Relaxed point defects in Lu2Hf3N6 (C2/m)

Each is one defect in a periodic cell, named by the atoms that it adds and removes. Nearby atoms may have rearranged, and its site needn't be the most stable one. Unless it was free, the lattice is the bulk crystal's, which may come from another functional.

One interstitial He atom (HeHf15Lu10N30), relaxed in r2SCAN with the lattice free:
56
Lattice="-7.496 0 5.3777 0 9.6844 0 0.9396 24.211 -10.7605" pbc="T T T"
N -0.887 25.951 -9.271
N -0.887 32.205 -9.271
N -1.052 29.078 -9.233
Hf -0.012 20.971 -8.061
Hf -0.012 24.236 -8.061
Hf -0.012 27.501 -8.06
N -1.948 21.107 -6.853
N -1.779 24.236 -6.897
N -1.948 27.365 -6.853
Lu -0.947 16.191 -5.369
Lu -3.76 21.026 -5.372
Lu -0.947 22.596 -5.369
He -3.758 24.233 -5.373
Lu -3.76 27.446 -5.372
N 0.048 11.421 -3.891
N -0.121 14.551 -3.856
N -2.759 16.274 -3.883
N 0.048 17.682 -3.891
N -2.928 19.394 -3.852
N -5.572 21.107 -3.89
N -2.758 22.513 -3.882
N -5.572 27.365 -3.89
N -5.741 24.236 -3.847
Hf -1.89 11.287 -2.677
Hf -1.882 14.551 -2.673
Hf -4.699 16.13 -2.678
Hf -1.89 17.816 -2.677
Hf -4.699 19.394 -2.682
Hf -4.699 22.657 -2.677
N -1.012 6.579 -1.47
N -0.843 9.709 -1.505
N -3.822 11.421 -1.469
N -1.012 12.84 -1.469
N -3.658 14.551 -1.508
N -6.633 16.267 -1.472
N -3.822 17.682 -1.47
N -6.468 19.394 -1.51
N -6.633 22.521 -1.472
Lu -0.017 1.665 0.009
Lu -2.825 6.503 0.01
Lu -0.017 8.069 0.009
Lu -5.634 11.345 0.007
Lu -2.826 12.915 0.01
Lu -5.634 17.757 0.007
N -4.637 6.579 1.486
N -4.802 9.709 1.525
N -4.638 12.84 1.487
Hf -3.761 1.603 2.695
Hf -3.761 4.867 2.699
Hf -6.571 6.445 2.694
Hf -3.761 8.13 2.694
Hf -6.578 9.709 2.689
Hf -6.57 12.973 2.694
N -5.702 1.747 3.9
N -5.531 4.867 3.869
N -5.702 7.987 3.899
